Relaxed surfaces of HfPbO3 (P21/c)

Miller indices refer to the conventional cell with roughly a = 10.4 Å, b = 5.3 Å, c = 5.4 Å, beta = 94.6°. A slab's termination, or an adsorbate's site, needn't be the most stable one. Unless it was free, the lattice is the bulk crystal's, which may come from another functional.

A (100) slab (4 Hf, 12 O and 4 Pb atoms), relaxed in r2SCAN:
20
Lattice="5.2546 0 0 0 5.419 0 0 0 22.4992" pbc="T T F"
Pb 0.185 0.958 7.5
Pb 2.442 3.667 7.5
O 3.935 2.244 8.5
O 3.947 4.954 8.5
O 1.276 2.39 8.996
O 1.351 5.1 8.996
Hf 2.833 0.994 9.877
Hf 5.049 3.703 9.877
O 4.312 0.016 10.931
O 3.57 2.726 10.931
O 1.685 1.061 11.568
O 0.942 3.771 11.568
Hf 0.206 0.084 12.622
Hf 2.421 2.793 12.622
O 3.978 1.397 13.503
O 3.904 4.106 13.503
O 1.32 1.543 14
O 1.308 4.252 14
Pb 2.812 0.12 14.999
Pb 5.07 2.829 14.999
